Relaxed structures: amorphous SiO2/HfO2 with an oxide layer of 75% Gd and 25% Ti

Each slab has the added oxide between SiO2 below and HfO2 above. Learned potentials melted, quenched and relaxed it. DFT then relaxed only its middle, for up to 12 steps.

A slab (Gd6Hf24O109Si24Ti2), relaxed in r2SCAN:
165
Lattice="10.5 0 0 0 10.5 0 0 0 29" pbc="T T F"
O 2.104 0.169 5.426
O 1.002 2.716 5.364
O 2.278 7.878 5.385
O 9.487 4.816 5.481
O 1.642 5.239 5.492
O 3.65 2.209 5.629
O 10.461 9.365 5.688
Si 0.465 4.179 5.906
Si 2.14 1.703 5.978
Si 1.547 9.244 5.967
O 7.857 9.764 6.034
O 6.905 5.936 6.129
O 4.192 6.049 6.071
Si 2.596 6.413 6.09
O 9.032 7.354 6.072
O 5.622 3.816 6.228
Si 8.516 5.862 6.342
O 6.033 1.217 6.4
Si 9.152 8.893 6.5
Si 4.952 2.414 6.576
Si 5.515 5.344 6.743
Si 6.982 0.121 7.103
O 0.287 3.91 7.496
O 2.01 1.713 7.614
O 2.138 6.531 7.645
O 1.738 9.137 7.571
O 8.753 5.523 7.906
O 6.092 9.52 7.933
O 8.085 0.843 8.086
O 4.447 2.524 8.127
O 9.304 9.105 8.135
O 5.449 5.414 8.379
O 3.814 0.083 8.494
Si 2.284 7.912 8.468
Si 9.769 4.477 8.596
Si 3.244 1.565 8.657
O 3.886 8.082 8.716
Si 4.805 9.402 8.904
Si 8.815 10.315 9.137
O 9.099 3.19 9.339
O 0.04 5.331 9.685
O 1.432 8.002 9.796
Si 5.95 5.733 9.859
O 6.832 7.128 9.904
O 9.688 0.767 10.086
O 3.082 1.791 10.275
O 8.055 9.373 10.253
O 5.391 9.386 10.412
O 6.754 4.489 10.467
Si 9.397 2.293 10.645
Gd 10.179 7.158 10.598
Si 6.737 8.542 10.678
O 4.693 6.011 10.863
O 0.245 2.657 11.463
Si 3.47 2.185 11.808
O 8.213 2.509 11.765
O 3.689 3.783 11.833
O 8.792 5.437 11.893
Ti 7.535 4.232 12.141
O 1.126 6.562 12.143
Si 4.498 5.113 12.208
O 6.783 8.346 12.295
O 4.711 1.444 12.559
O 2.234 1.861 12.854
O 9.362 7.903 12.878
Si 0.802 2.707 12.968
O 5.898 4.867 12.968
O 8.347 10.423 13.057
O 3.643 6.117 13.191
Si 2.214 6.926 13.213
Si 8.131 8.86 13.184
O 0.946 4.156 13.576
O 2.753 8.434 13.567
Gd 10.011 5.784 13.679
Gd 5.109 8.052 14.106
Si 5.01 1.319 14.198
O 0.131 1.801 14.172
O 8.3 4.276 14.273
Gd 8.493 1.329 14.625
O 6.444 1.915 14.609
O 7.381 8.524 14.639
O 1.355 6.69 14.661
O 4.695 10.269 14.679
O 3.984 2.319 15.041
Gd 2.05 1.3 15.325
O 6.058 6.448 15.584
Hf 2.12 8.236 15.605
Hf 7.56 5.24 15.779
O 8.875 6.878 15.829
O 3.888 7.488 15.817
O 8.958 9.917 15.9
Si 8.22 8.453 16.102
O 1.189 9.937 16.076
Gd 4.777 2.934 17.125
O 3.657 4.925 17.241
O 6.958 8.522 17.197
O 3.492 0.952 17.288
O 9.008 1.694 17.286
O 6.338 4.627 17.296
O 8.899 4.747 17.345
O 0.946 1.702 17.384
Hf 4.882 6.465 17.38
O 1.486 7.6 17.392
O 6.224 1.199 17.523
Hf 10.17 10.402 17.54
O 0.846 4.68 17.582
O 9.426 8.37 17.661
Hf 10.238 6.456 17.865
O 4.231 8.35 17.944
Ti 10.181 3.157 18.021
Hf 4.93 10.169 17.991
Hf 2.415 4.769 18.926
Hf 2.306 1.297 18.976
Hf 7.576 1.455 18.959
O 3.409 2.995 18.97
Hf 7.471 4.802 19.021
Hf 2.529 8.207 19.086
Hf 7.804 8.381 19.059
O 8.736 10.263 19.056
O 3.488 6.443 19.233
O 8.743 6.514 19.214
O 6.229 6.559 19.194
O 0.963 10.046 19.181
O 8.808 3.149 19.3
O 3.504 10.158 19.436
O 0.899 3.008 19.493
O 6.276 3.101 19.458
O 0.924 6.536 19.511
O 6.269 9.975 19.485
O 2.094 1.31 21.097
O 7.341 1.306 21.085
O 2.097 4.807 21.103
O 7.344 4.812 21.087
O 2.095 8.303 21.096
O 7.343 8.304 21.091
O 4.815 1.298 21.285
O 10.07 1.308 21.286
O 4.82 4.801 21.294
O 10.071 4.805 21.291
O 4.818 8.299 21.291
O 10.069 8.306 21.285
Hf 0.688 3.056 21.585
Hf 5.931 3.05 21.569
Hf 0.689 6.556 21.582
Hf 5.937 6.551 21.579
Hf 0.686 10.055 21.576
Hf 5.932 10.051 21.574
Hf 3.35 1.297 22.682
Hf 8.597 1.305 22.67
Hf 3.353 4.798 22.687
Hf 8.598 4.805 22.674
Hf 3.35 8.297 22.682
Hf 8.601 8.305 22.673
O 7.306 3.057 23.036
O 2.059 10.055 23.048
O 7.306 10.061 23.043
O 2.058 3.05 23.06
O 4.502 3.045 23.104
O 9.746 3.054 23.106
O 4.502 6.547 23.109
O 2.058 6.557 23.059
O 7.308 6.556 23.053
O 9.748 6.557 23.1
O 4.501 10.047 23.107
O 9.747 10.055 23.099

A slab (Gd6Hf24O109Si24Ti2), relaxed in r2SCAN:
165
Lattice="10.5 0 0 0 10.5 0 0 0 29" pbc="T T F"
O 3.56 4.599 5.105
O 1.228 3.155 5.308
O 5.62 2.829 5.431
O 6.222 5.467 5.359
O 1.014 5.761 5.458
O 0.452 0.403 5.702
O 6.392 0.08 5.816
Si 5.069 4.354 5.751
Si 2.032 4.522 5.757
O 8.871 6.285 5.773
O 6.923 8.059 5.88
O 0.21 8.219 5.963
Si 7.275 6.494 6.114
Si 0.953 1.858 6.269
Si 10.4 6.647 6.259
Si 6.131 1.59 6.383
Si 10.399 9.663 6.635
Si 7.186 9.444 6.695
O 8.786 9.761 6.805
O 2.431 1.623 6.878
O 7.603 1.926 6.942
O 10.278 2.245 7.323
O 4.848 4.446 7.358
O 2.263 4.556 7.369
O 5.017 1.381 7.537
O 8.531 4.134 7.698
O 7.056 6.276 7.706
Si 8.781 2.547 7.83
O 0.083 6.417 7.869
Si 3.51 1.493 8.07
O 0.661 9.747 8.081
O 6.623 9.384 8.23
Si 3.548 4.322 8.327
Si 7.683 5.137 8.636
O 3.064 0.186 8.88
O 3.448 2.837 8.975
O 8.786 1.925 9.303
Si 1.546 10.317 9.343
Si 10.292 6.195 9.45
O 3.633 5.397 9.522
O 6.584 4.565 9.702
O 8.794 5.654 9.668
Si 6.568 9.24 9.821
O 0.804 1.209 9.867
O 0.798 5.076 10.079
Si 9.755 1.06 10.274
O 10.264 7.59 10.255
O 7.669 8.143 10.275
O 9.492 9.977 10.268
O 5.124 8.803 10.404
O 6.953 0.154 10.496
O 1.714 9.374 10.634
Si 9.122 8.527 10.908
Si 3.922 5.287 11.104
O 6.777 2.516 11.241
Si 6.4 4.038 11.231
O 4.789 3.97 11.499
Si 7.463 1.166 11.633
O 4.74 6.542 11.616
O 9.12 1.514 11.716
Si 1.019 4.88 11.7
Si 4.797 8.133 11.852
O 2.636 4.944 11.993
Si 2.262 9.727 12.143
O 2.881 0.703 12.178
O 0.762 3.408 12.332
O 0.33 6.101 12.392
O 3.378 8.587 12.448
O 7.081 4.79 12.479
O 8.916 8.576 12.53
O 5.956 8.435 12.92
O 7.141 0.642 13.07
Gd 2.969 2.523 13.17
O 1.075 9.55 13.26
Hf 7.353 9.361 13.848
Gd 9.835 2.731 13.88
Si 7.42 4.591 14.095
Gd 10.047 7.038 14.06
O 8.905 5.174 14.272
O 1.322 1.696 14.529
O 7.59 3.022 14.502
O 9.463 0.503 14.771
O 4.149 2.02 14.955
O 6.245 5.258 15.021
Ti 0.768 10.321 14.957
O 7.938 7.891 15.209
O 6.358 10.257 15.335
O 1.175 6.223 15.37
O 2.673 9.965 15.551
O 0.193 8.694 15.725
O 4.615 7.945 15.94
O 10.347 3.408 15.958
Hf 4.53 0.234 16.09
Gd 7.816 1.443 16.192
O 2.505 4.039 16.246
Hf 6.179 6.896 16.247
Gd 2.445 7.832 16.348
Hf 1.542 2.303 16.511
Gd 4.605 3.584 16.602
Hf 0.627 5.084 16.907
Hf 9.034 8.414 16.91
O 0.781 0.491 17.125
O 5.843 1.772 17.093
O 9.87 6.623 17.33
O 8.226 10.151 17.392
O 3.172 1.547 17.527
O 5.254 5.624 17.515
O 7.458 7.311 17.743
O 2.036 6.209 17.922
O 4.771 10.114 17.945
O 0.973 3.224 18.326
O 8.798 1.924 18.369
O 9.207 4.632 18.709
O 2.063 8.741 18.681
Hf 1.973 0.242 18.786
Hf 5.226 1.23 19.037
O 5.033 3.35 18.964
O 9.398 8.603 18.994
Hf 8.791 0.023 19.244
Hf 8.845 6.566 19.214
Hf 5.282 5.209 19.435
Hf 9.91 3.024 19.461
Ti 1.949 7.053 19.533
O 6.996 0.583 19.905
O 0.182 0.756 19.851
O 3.511 0.773 19.977
O 7.091 5.834 19.965
O 3.585 6.119 19.962
O 0.286 6.303 19.963
O 1.873 2.155 21.573
O 5.375 2.158 21.57
O 8.867 2.161 21.574
O 1.889 7.404 21.566
O 5.382 7.407 21.566
O 8.875 7.409 21.572
O 1.881 4.877 21.765
O 5.381 4.879 21.768
O 8.881 4.883 21.775
O 1.878 10.129 21.762
O 5.382 10.132 21.761
O 8.88 10.131 21.764
Hf 0.129 0.745 22.055
Hf 3.629 0.746 22.05
Hf 7.129 0.75 22.053
Hf 0.133 5.992 22.055
Hf 3.633 5.995 22.052
Hf 7.129 5.998 22.058
Hf 5.382 8.66 23.15
Hf 1.879 3.409 23.158
Hf 5.378 3.409 23.158
Hf 8.877 3.41 23.162
Hf 1.883 8.657 23.15
Hf 8.88 8.662 23.155
O 0.123 2.113 23.528
O 3.628 2.115 23.525
O 7.122 2.117 23.53
O 0.138 7.363 23.522
O 3.637 7.366 23.523
O 7.127 7.368 23.53
O 0.133 4.555 23.587
O 3.627 4.558 23.583
O 7.128 4.56 23.587
O 0.131 9.804 23.581
O 3.63 9.808 23.575
O 7.132 9.81 23.578

A slab (Gd6Hf24O109Si24Ti2), relaxed in r2SCAN:
165
Lattice="10.5 0 0 0 10.5 0 0 0 29" pbc="T T F"
O 8.038 7.598 5.272
O 9.515 9.741 5.295
O 1.297 8.131 5.358
O 1.598 0.231 5.522
O 1.614 5.299 5.475
O 8.597 4.931 5.658
O 2.584 2.646 5.772
O 6.602 9.758 5.751
Si 8.099 9.102 5.902
Si 0.568 9.525 5.855
O 4.185 0.449 6.233
Si 8.619 6.443 6.236
Si 1.216 6.733 6.199
O 0.085 3.268 6.27
Si 1.607 3.85 6.28
Si 2.69 1.112 6.355
O 10.165 6.702 6.638
Si 9.147 3.828 6.733
O 7.977 2.748 6.899
Si 5.559 10.349 6.891
O 2.138 6.81 7.534
O 8.351 9.051 7.514
O 0.426 9.484 7.482
O 6.371 1.012 7.638
O 7.773 6.522 7.609
O 2.039 4.202 7.798
O 2.243 1.185 7.924
O 9.152 0.88 8.099
Si 7.746 1.691 8.095
O 5.19 9.317 8.123
O 9.245 4.48 8.242
Si 9.56 9.828 8.269
Si 2.451 5.575 8.546
O 4.404 3.024 8.779
Si 8.066 5.465 8.789
O 4.051 5.562 8.792
O 6.657 4.666 8.869
Si 3.371 1.778 9.117
Si 5.072 4.42 9.34
O 4.435 0.688 9.667
O 7.757 2.134 9.658
Si 5.026 9.666 9.699
O 9.338 9.297 9.791
O 1.651 5.917 9.905
O 8.496 6.095 10.187
O 2.37 2.216 10.316
O 6.557 9.464 10.323
O 10.371 1.455 10.417
O 3.975 8.805 10.503
Si 8.095 9.453 10.844
Si 8.834 1.784 10.853
O 4.867 4.523 10.969
Si 1.346 1.211 11.065
O 1.977 10.238 11.056
Si 1.601 6.393 11.452
O 8.298 0.401 11.564
Si 8.942 6.58 11.643
O 8.868 3.14 11.705
O 8.24 8.083 11.797
O 0.026 6.479 11.871
O 2.257 7.744 11.94
Si 3.034 9.211 11.92
O 2.374 5.148 12.228
Si 4.041 4.869 12.328
O 1.175 1.624 12.64
O 8.318 5.583 12.805
O 4.439 9.249 12.868
Si 8.458 3.891 13.075
O 4.695 6.095 13.127
O 3.898 3.513 13.218
Gd 6.041 7.907 13.406
O 7.027 3.338 13.491
O 2.283 9.915 13.486
Si 1.086 0.429 13.842
O 10.14 10.29 13.851
Gd 1.608 3.413 14.142
O 9.754 3.698 14.065
Ti 5.376 3.031 14.379
O 7.913 8.298 14.637
O 5 1.42 14.967
O 1.473 1.337 15.159
O 8.348 1.268 15.244
Gd 3.83 9.858 15.252
Gd 9.052 6.473 15.413
O 5.288 8.114 15.363
Hf 9.016 9.797 15.441
O 5.094 4.398 15.476
Gd 3.705 6.296 15.52
O 1.764 4.896 15.564
O 8.008 4.493 15.729
O 2.492 8.1 15.661
O 10.303 8.247 15.741
Ti 8.849 2.868 15.851
O 10.347 2.969 17.006
O 10.21 10.319 17.104
O 10.376 6.216 17.223
Hf 1.204 8.138 17.195
O 5.08 6.498 17.336
O 7.76 6.729 17.25
O 7.661 9.845 17.257
O 5.078 9.963 17.322
O 2.341 10.053 17.321
Gd 6.361 4.617 17.428
O 7.785 2.616 17.46
O 5.201 2.693 17.499
O 2.366 2.898 17.47
O 2.429 6.379 17.52
Hf 1.149 1.219 17.622
Hf 1.236 4.68 17.625
Hf 6.256 8.187 17.619
Hf 6.261 1.086 17.858
O 10.129 8.236 18.797
Hf 3.796 2.905 18.946
Hf 9.04 6.466 18.866
Hf 3.658 9.882 18.945
Hf 9.031 9.944 18.863
Hf 9.067 2.992 19.006
Hf 3.799 6.413 18.997
O 10.18 1.272 19.089
O 10.218 4.625 19.067
O 4.824 4.66 19.133
O 4.918 8.203 19.137
O 2.329 1.127 19.34
O 4.871 1.064 19.306
O 7.721 4.697 19.311
O 2.371 8.227 19.309
O 7.596 8.196 19.32
O 7.599 1.044 19.395
O 2.353 4.659 19.372
O 3.495 2.916 21.013
O 8.748 2.915 21.017
O 3.498 6.416 21.009
O 8.749 6.414 21.015
O 3.498 9.916 21.011
O 8.748 9.915 21.015
O 0.968 2.916 21.207
O 6.218 2.913 21.206
O 0.969 6.416 21.206
O 6.222 6.414 21.206
O 0.969 9.915 21.203
O 6.22 9.916 21.207
Hf 2.084 1.167 21.494
Hf 7.335 1.166 21.499
Hf 2.083 4.667 21.493
Hf 7.335 4.664 21.497
Hf 2.085 8.166 21.492
Hf 7.336 8.165 21.497
Hf 4.747 2.913 22.597
Hf 9.998 2.915 22.601
Hf 4.748 6.414 22.594
Hf 9.999 6.415 22.599
Hf 4.748 9.914 22.596
Hf 10.001 9.914 22.598
O 0.646 1.164 23.02
O 3.453 1.167 22.969
O 5.895 1.164 23.024
O 8.704 1.167 22.974
O 0.645 4.666 23.022
O 3.451 4.67 22.968
O 5.893 4.663 23.019
O 8.702 4.667 22.973
O 0.646 8.165 23.019
O 3.453 8.168 22.966
O 5.895 8.164 23.019
O 8.704 8.168 22.972

A slab (Gd6Hf24O109Si24Ti2), relaxed in r2SCAN:
165
Lattice="10.5 0 0 0 10.5 0 0 0 29" pbc="T T F"
O 3.55 8.438 5.13
O 6.117 7.909 5.191
O 0.806 8.001 5.324
O 8.722 7.001 5.362
O 2.307 5.9 5.571
O 5.354 0.035 5.789
O 6.654 5.325 5.832
Si 2.321 7.546 5.752
Si 4.986 8.916 5.816
Si 7.18 6.887 5.922
O 6.625 2.439 6.194
Si 10.06 7.42 6.228
Si 6.469 0.862 6.714
O 7.717 10.283 6.658
O 0.992 3.598 6.765
Si 6.401 3.985 6.775
Si 1.484 5.181 6.819
O 0.138 6.085 6.989
O 4.889 4.062 7.344
O 9.618 8.591 7.28
O 7.299 7.582 7.408
O 2.421 7.739 7.367
O 4.834 8.659 7.423
Si 8.091 9.01 7.645
O 7.447 4.266 7.974
O 2.571 5.163 8.045
Si 1.266 2.675 8.1
O 0.709 1.144 8.212
Si 3.432 8.661 8.217
O 2.777 10.134 8.21
O 6.251 1.048 8.338
O 2.889 2.609 8.291
Si 3.678 4.028 8.411
O 7.825 9.552 9.138
Si 1.614 0.224 9.214
O 0.473 3.563 9.206
Si 7.385 5.047 9.443
Si 7.226 0.522 9.529
O 8.704 5.991 9.526
O 3.826 7.608 9.537
O 6.141 6.114 9.708
O 0.821 9.411 9.72
O 4.184 4.635 9.786
O 8.473 1.505 9.862
Si 4.549 6.193 10.099
O 1.964 1.114 10.524
O 6.359 0.422 10.849
Si 0.573 3.878 10.781
O 7.513 4.055 10.783
Si 9.393 6.373 10.936
O 0.18 5.415 11.122
O 9.61 7.951 11.051
O 4.278 2.139 11.195
O 2.092 3.643 11.227
Si 0.104 9.227 11.165
Si 9.145 1.527 11.35
O 10.109 2.806 11.528
O 4.09 10.051 11.522
O 9.833 0.082 11.562
Si 2.691 2.168 11.59
Si 5.038 0.794 11.701
O 4.106 6.202 11.678
O 8.331 6.029 12.164
O 1.191 8.917 12.289
Si 7.574 4.543 12.376
O 8.049 1.666 12.511
Gd 3.406 8.337 12.51
O 6.043 4.821 12.759
O 5.593 1.125 13.224
O 2.494 1.99 13.161
Si 4.802 5.758 13.167
O 5.271 7.262 13.528
Si 7.157 0.839 13.574
O 7.488 9.788 13.616
O 8.248 3.957 13.716
Gd 7.494 7.633 13.798
O 2.111 7.008 13.929
O 3.917 5.029 14.284
O 2.957 9.518 14.275
O 9.566 8.167 14.384
Hf 0.873 8.855 14.371
Gd 2.995 2.908 15.033
O 7.553 1.38 15.084
O 0.261 10.488 15.346
Ti 2.684 6.415 15.524
Hf 8.1 3.252 15.626
O 1.79 4.697 15.734
O 7.236 8.034 15.826
Gd 8.62 9.749 15.845
O 6.494 4.229 16.108
O 1.539 8.008 16.096
O 2.953 1.027 16.197
O 4.1 7.513 16.196
Hf 3.372 9.502 16.181
O 9.878 3.387 16.483
Gd 0.916 0.832 17.422
Hf 0.73 4.523 17.504
O 4.87 9.945 17.52
O 10.007 9.364 17.647
O 7.546 2.518 17.703
O 10.123 6.271 17.673
Gd 6.088 7.706 17.662
O 7.481 5.891 17.834
O 2.157 6.17 17.794
O 7.434 9.959 17.799
O 1.867 2.864 17.856
O 2.22 9.526 17.883
Ti 6.318 4.374 17.972
Hf 0.825 7.851 18.136
O 4.97 2.822 18.172
Hf 6.078 0.998 18.285
O 4.94 5.53 18.294
O 9.818 1.013 19.08
O 9.936 4.258 19.212
Hf 3.27 2.541 19.316
Hf 8.793 6.155 19.291
Hf 8.765 9.607 19.298
Hf 8.754 2.649 19.379
Hf 3.418 6.245 19.361
O 4.566 7.95 19.365
Hf 3.568 9.667 19.403
O 9.93 7.873 19.642
O 4.671 0.838 19.678
O 7.447 7.891 19.685
O 2.153 0.882 19.751
O 7.312 4.269 19.769
O 2.543 4.395 19.838
O 2.088 7.869 19.815
O 7.36 0.94 19.851
O 3.315 2.634 21.443
O 8.564 2.631 21.441
O 3.316 6.123 21.441
O 8.564 6.128 21.441
O 3.318 9.624 21.437
O 8.57 9.626 21.441
O 0.785 2.627 21.632
O 6.035 2.628 21.635
O 0.786 6.126 21.632
O 6.037 6.126 21.637
O 0.79 9.627 21.639
O 6.041 9.625 21.63
Hf 1.902 0.878 21.922
Hf 7.153 0.878 21.917
Hf 1.905 4.378 21.924
Hf 7.154 4.377 21.924
Hf 1.905 7.875 21.919
Hf 7.157 7.876 21.923
Hf 4.567 2.627 23.028
Hf 9.816 2.627 23.026
Hf 4.567 6.125 23.029
Hf 9.818 6.126 23.026
Hf 4.57 9.624 23.021
Hf 9.817 9.626 23.028
O 3.27 0.879 23.393
O 5.712 0.874 23.442
O 8.518 0.88 23.394
O 0.465 4.374 23.449
O 3.271 4.384 23.402
O 8.522 4.384 23.399
O 0.467 7.874 23.449
O 3.274 7.877 23.392
O 5.717 7.878 23.45
O 8.524 7.879 23.398
O 0.461 0.878 23.451
O 5.716 4.373 23.453

A slab (Gd6Hf24O109Si24Ti2), relaxed in r2SCAN:
165
Lattice="10.5 0 0 0 10.5 0 0 0 29" pbc="T T F"
O 10.174 3.996 5.136
O 0.719 6.55 5.204
O 10.313 9.225 5.297
O 7.575 3.194 5.438
O 9.475 1.37 5.528
O 2.319 4.42 5.515
O 6.128 1.006 5.614
Si 9.132 2.937 5.845
O 4.923 3.544 5.789
Si 0.816 5 5.769
Si 0.765 8.012 5.908
O 2.261 8.677 5.968
Si 6.217 2.586 6.115
O 4.152 6.164 6.057
Si 10.264 0.127 6.181
O 5.412 8.695 6.191
Si 3.755 4.588 6.288
O 3.888 0.28 6.368
O 1.303 0.606 6.397
Si 5.433 10.312 6.509
Si 2.505 10.096 6.77
Si 4.936 7.294 6.934
O 9.269 3.171 7.449
O 0.504 5.069 7.367
O 6.242 6.45 7.381
O 0.287 7.834 7.452
O 9.679 10.195 7.644
O 6.409 2.52 7.741
O 8.171 8.088 7.802
O 3.454 4.271 7.851
O 6.099 10.469 7.991
Si 9.75 4.507 8.234
O 4.032 7.667 8.238
Si 9.619 8.668 8.202
O 8.523 5.543 8.36
Si 7.463 6.754 8.373
O 2.544 9.824 8.362
Si 6.594 1.3 8.802
Si 3.461 8.811 9.282
Si 3.286 4.38 9.42
O 10.288 3.958 9.643
O 7.893 1.202 9.743
O 5.312 1.646 9.823
O 9.736 8.705 9.81
O 2.627 5.745 9.899
O 6.895 6.905 9.879
O 4.804 4.249 10.015
O 2.363 3.217 10.069
O 4.684 9.484 10.136
O 2.501 8.204 10.43
Si 0.778 3.012 10.541
O 0.531 1.453 10.681
Si 5.306 2.927 10.783
O 0.406 6.724 10.972
Si 2.027 6.755 10.99
Si 9.961 8.021 11.274
Si 7.615 1.416 11.365
O 6.862 2.94 11.381
Si 7.031 7.014 11.491
Si 5.367 9.607 11.615
O 6.603 0.184 11.74
O 8.54 7.464 11.834
O 0.65 3.728 12.017
O 5.979 8.144 12.008
O 4.593 3.023 12.237
O 6.784 5.599 12.261
O 8.808 1.651 12.374
O 0.123 8.951 12.4
O 2.52 6.412 12.49
Gd 0.383 0.699 12.714
O 4.255 10.01 12.697
O 2.476 1.547 13.103
Gd 2.612 3.824 13.11
Ti 5.932 4.195 13.148
Gd 9.303 3.878 13.374
Si 3.277 0.288 13.761
O 4.585 4.874 14.025
O 2.078 9.754 14.149
O 0.223 5.729 14.242
Gd 1.734 7.581 14.223
O 7.079 3.478 14.346
O 10.418 2.424 14.378
O 4.191 0.747 15.009
O 2.442 3.902 15.257
O 8.415 5.354 15.323
Si 9.877 6.008 15.608
O 3.512 6.969 15.581
O 9.983 7.646 15.884
Hf 3.905 5.013 16.076
Gd 0.758 2.917 16.276
Hf 7.095 4.083 16.401
O 5.202 3.148 16.492
O 5.815 5.722 16.482
Gd 5.435 7.898 16.471
O 0.025 5.136 16.821
Hf 4.283 1.328 16.896
O 9.507 0.268 17.073
O 8.817 3.114 17.143
Ti 9.253 8.993 17.086
O 2.348 1.636 17.253
O 7.437 8.811 17.346
O 4.447 9.709 17.384
O 3.036 5.163 17.812
O 6.989 1.601 18.197
O 7.686 5.224 18.163
O 2.032 8.694 18.42
O 0.408 2.96 18.605
Hf 9.576 4.576 18.644
Hf 9.039 1.57 18.66
O 5.525 7.513 18.837
O 9.616 8.623 18.811
O 4.171 1.705 18.914
Hf 3.944 8.967 19.198
Hf 2.085 1.833 19.332
O 0.355 0.601 19.443
O 0.324 5.886 19.398
Hf 2.205 5.459 19.529
Hf 7.241 8.931 19.48
Hf 6.41 5.684 19.582
Hf 5.932 1.851 19.785
O 5.741 3.854 19.75
Hf 0.82 9.228 19.759
O 5.599 10.089 19.798
O 8.237 0.128 20.037
O 8.628 3.308 19.966
O 2.719 3.589 20.114
O 3.194 7.105 20.116
O 7.838 7.073 20.124
O 2.77 10.44 20.119
O 1.707 1.831 21.687
O 6.958 1.833 21.692
O 1.699 5.317 21.69
O 6.949 5.317 21.692
O 1.706 8.821 21.689
O 6.958 8.82 21.69
O 4.233 1.826 21.884
O 9.482 1.823 21.882
O 4.225 5.325 21.891
O 9.475 5.319 21.886
O 4.228 8.822 21.885
O 9.482 8.817 21.878
Hf 3.117 0.075 22.173
Hf 8.368 0.07 22.172
Hf 3.111 3.573 22.177
Hf 8.358 3.569 22.177
Hf 3.112 7.072 22.177
Hf 8.363 7.068 22.174
Hf 0.449 1.822 23.27
Hf 5.7 1.825 23.274
Hf 0.444 5.317 23.274
Hf 5.695 5.322 23.277
Hf 0.448 8.818 23.27
Hf 5.698 8.822 23.271
O 1.74 0.074 23.638
O 6.991 0.074 23.639
O 1.736 3.571 23.648
O 1.736 7.07 23.645
O 6.988 7.07 23.643
O 4.551 0.073 23.7
O 9.801 0.068 23.697
O 4.544 3.573 23.706
O 6.985 3.573 23.653
O 9.794 3.569 23.703
O 4.547 7.077 23.707
O 9.797 7.07 23.702
